Relaxed point defects in Mg6AgGa3 (P21/m)

Each is one defect in a periodic cell, named by the atoms that it adds and removes. Nearby atoms may have rearranged, and its site needn't be the most stable one. Unless it was free, the lattice is the bulk crystal's, which may come from another functional.

One Mg vacancy (Ag6Ga18Mg35), relaxed in r2SCAN:
59
Lattice="-8.007 -4.8551 0.0931 4.2644 0 9.7646 -3.7426 9.7102 9.8576" pbc="T T T"
Mg -6.09 -3.63 0.128
Ga -1.976 -1.252 2.74
Mg -4.82 -1.403 3.648
Mg -1.051 1.211 3.98
Ga -7.607 -1.171 4.796
Ga -4.106 1.197 5.152
Ga -4.064 -3.628 5.268
Mg -2.386 -1.14 5.587
Mg -2.388 3.547 5.604
Mg 1.071 1.21 6.073
Mg -7.098 1.232 6.346
Mg -5.246 -1.157 6.582
Mg -5.271 3.641 6.586
Ga -1.779 1.201 7.069
Ga -1.872 6.001 7.111
Mg -0.176 -1.188 7.766
Mg -0.155 3.6 7.755
Mg -8.223 3.635 7.925
Mg -4.459 -3.638 8.178
Mg -4.423 1.25 8.224
Mg -4.452 6.049 8.254
Ga -2.929 -1.187 8.56
Ga -2.906 3.66 8.563
Ga -10.97 3.639 8.68
Ag 0.926 1.214 9.042
Ag -7.103 6.074 9.115
Ag -7.108 1.229 9.156
Mg -5.675 -1.178 9.737
Mg -5.701 3.644 9.819
Mg -1.815 1.202 9.945
Mg -1.83 6.119 9.96
Ag -0.429 -1.234 10.598
Ag -0.395 3.653 10.575
Ag -8.446 3.662 10.731
Ga 3.337 1.244 10.902
Ga -4.55 1.175 11.172
Ga -4.529 6.142 11.181
Mg -3.058 3.659 11.509
Mg -3.072 -1.351 11.585
Mg -3.072 8.701 11.613
Mg 0.664 1.162 11.891
Mg -7.303 6.053 11.891
Mg -7.333 1.277 11.966
Ga 2.283 3.638 12.469
Ga -5.667 3.628 12.646
Mg -2.208 1.166 13.139
Mg -2.207 6.149 13.131
Mg -0.46 3.661 13.388
Mg -8.538 3.835 13.539
Mg -5.087 6.06 14.049
Mg -5.086 1.174 14.06
Ga -3.351 3.635 14.506
Ga -3.346 8.449 14.57
Ga 0.125 6.071 14.965
Mg -6.151 3.605 15.529
Mg -2.841 6.032 16.093
Mg -1.011 8.443 16.381
Ga -5.629 6.1 16.927
Mg -1.428 8.483 19.537

One interstitial H atom (Ag2Ga6HMg12), relaxed in r2SCAN with the lattice free:
21
Lattice="-3.5484 0.5746 9.462 11.4196 -1.0914 -9.4721 11.0765 4.1199 -9.2598" pbc="T T T"
H 18.507 3.066 -12.803
Mg 14.644 2.494 -10.942
Ga 11.949 2.476 -9.937
Mg 17.052 2.635 -9.138
Ga 10.691 0.585 -8.625
Ag 14.254 2.801 -8.186
Mg 11.4 3.383 -7.126
Mg 12.989 0.887 -6.631
Ga 8.648 3.115 -6.399
Mg 10.086 0.473 -5.677
Mg 14.154 3.498 -5.384
Ga 7.36 1.366 -4.84
Ga 11.668 2.451 -4.427
Mg 4.83 0.308 -3.777
Mg 8.918 3.313 -3.529
Ga 10.288 0.693 -2.832
Mg 6.03 2.796 -2.57
Mg 7.602 0.308 -2.053
Ag 4.823 0.88 -1.005
Mg 2.011 1.011 -0.059
Mg 4.393 1.205 1.749

One Ag vacancy (Ag5Ga18Mg36), relaxed in r2SCAN:
59
Lattice="-8.007 -4.8551 0.0931 4.2644 0 9.7646 -3.7426 9.7102 9.8576" pbc="T T T"
Mg -6.081 -3.662 0.157
Ga -1.901 -1.235 2.732
Mg -6.473 -3.6 3.372
Mg -4.629 -1.158 3.62
Mg -1.379 1.209 4.137
Ga -7.6 -1.196 4.722
Ga -4.142 -3.64 5.21
Ga -4.129 1.215 5.251
Mg -2.39 -1.224 5.652
Mg -2.375 3.66 5.655
Mg -7.067 1.211 6.313
Mg 0.882 1.203 6.264
Mg -5.295 -1.241 6.573
Mg -5.281 3.648 6.557
Ga -1.856 1.225 7.066
Ga -9.836 1.198 7.208
Mg -0.207 -1.215 7.819
Mg -0.17 3.623 7.804
Mg -8.208 3.641 7.901
Mg -4.452 1.209 8.227
Mg -4.444 6.066 8.219
Mg -4.579 -3.641 8.268
Ga -2.961 -1.238 8.545
Ga -2.909 3.643 8.557
Ga -10.98 3.664 8.652
Ag -7.124 1.217 9.124
Ag -7.09 6.071 9.151
Mg -5.727 -1.232 9.787
Mg -5.681 3.632 9.764
Mg -1.752 1.213 9.866
Mg -1.833 6.107 9.944
Ag -0.408 -1.264 10.603
Ag -0.448 3.694 10.587
Ag -8.377 3.644 10.704
Ga 3.511 1.209 11.045
Ga -4.549 1.21 11.145
Ga -4.569 6.085 11.148
Mg -3.035 -1.192 11.458
Mg 0.768 1.224 11.54
Mg -3.071 3.645 11.485
Mg -3.035 8.495 11.517
Mg -7.302 1.224 11.928
Mg -7.319 6.062 11.947
Ga 2.4 3.663 12.507
Ga -5.672 3.646 12.606
Mg -2.164 1.23 13.087
Mg -2.181 6.029 13.147
Mg -0.335 3.602 13.365
Mg -8.443 3.65 13.513
Mg -5.06 1.235 14.038
Mg -5.076 6.052 14.045
Ga -3.347 3.637 14.517
Ga -3.352 8.49 14.516
Ga 0.127 6.068 14.975
Mg -6.159 3.62 15.528
Mg -2.856 6.06 16.104
Mg -1.053 8.505 16.365
Ga -5.677 6.058 16.953
Mg -1.448 8.518 19.544

One interstitial N atom (Ag2Ga6Mg12N), relaxed in r2SCAN with the lattice free:
21
Lattice="-2.1245 0.0001 9.2852 11.2078 -0.0002 -7.6427 11.2078 4.3008 -7.6428" pbc="T T T"
Mg 17.718 3.23 -9.247
Mg 14.7 3.23 -8.851
Mg 13.394 1.08 -7.249
Ga 10.487 1.08 -6.863
Ag 15.175 3.23 -5.931
N 12.066 1.08 -5.579
Mg 12.057 3.23 -5.597
Ga 9.125 3.23 -5.016
Mg 10.776 1.08 -3.907
Ga 7.817 1.08 -3.357
Mg 15.389 3.23 -3.001
Mg 4.854 1.08 -2.923
Ga 12.5 3.23 -2.505
Mg 9.558 3.23 -2.179
Ga 11.093 1.08 -0.977
Mg 8.241 1.08 -0.412
Ag 5.229 1.08 -0.008
Ga 9.677 3.23 0.7
Mg 6.869 3.23 1.358
Mg 5.56 1.08 2.963
Mg 2.513 1.08 3.309

One Ga vacancy (Ag6Ga17Mg36), relaxed in r2SCAN:
59
Lattice="-8.007 -4.8551 0.0931 4.2644 0 9.7646 -3.7426 9.7102 9.8576" pbc="T T T"
Mg -6.099 -3.644 0.189
Ga -1.94 -1.233 2.736
Mg -6.459 -3.641 3.41
Mg -4.666 -1.221 3.649
Mg -1.353 1.208 4.089
Ga -7.675 -1.248 4.782
Ga -4.173 1.219 5.108
Ga -4.147 -3.625 5.218
Mg -2.415 -1.014 5.758
Mg -2.42 3.43 5.752
Mg -7.091 1.201 6.294
Mg 0.823 1.213 6.274
Mg -5.316 -1.235 6.572
Mg -5.304 3.635 6.588
Ga -9.91 1.172 7.144
Mg -0.177 -1.207 7.839
Mg -0.189 3.672 7.845
Mg -8.194 3.612 7.892
Mg -4.272 1.207 8.034
Mg -4.425 -3.663 8.208
Mg -4.47 6.057 8.26
Ga -2.957 3.669 8.547
Ga -2.918 -1.256 8.559
Ga -10.936 3.613 8.654
Ag -6.978 1.225 9.096
Ag 0.977 1.223 9.059
Ag -7.141 6.058 9.133
Mg -5.615 -1.193 9.724
Mg -1.745 1.221 9.738
Mg -5.663 3.638 9.788
Mg -1.766 6.062 9.897
Ag -0.382 -1.226 10.619
Ag -0.31 3.643 10.617
Ag -8.408 3.643 10.678
Ga 3.397 1.193 11.034
Ga -4.513 1.221 11.075
Ga -4.546 6.074 11.208
Mg -2.997 3.644 11.438
Mg -3.05 -1.218 11.492
Mg -3.055 8.505 11.506
Mg 0.638 1.204 11.835
Mg -7.284 1.249 11.892
Mg -7.31 6.052 11.929
Ga 2.318 3.65 12.47
Ga -5.586 3.667 12.642
Mg -2.215 1.217 13.104
Mg -2.225 6.073 13.138
Mg -0.412 3.672 13.412
Mg -8.397 3.636 13.489
Mg -5.124 1.151 14.053
Mg -5.124 6.153 14.104
Ga -3.37 3.648 14.489
Ga -3.389 8.526 14.574
Ga 0.107 6.059 14.991
Mg -6.143 3.656 15.535
Mg -2.824 6.062 16.095
Mg -1.034 8.499 16.335
Ga -5.58 6.12 16.963
Mg -1.407 8.463 19.538
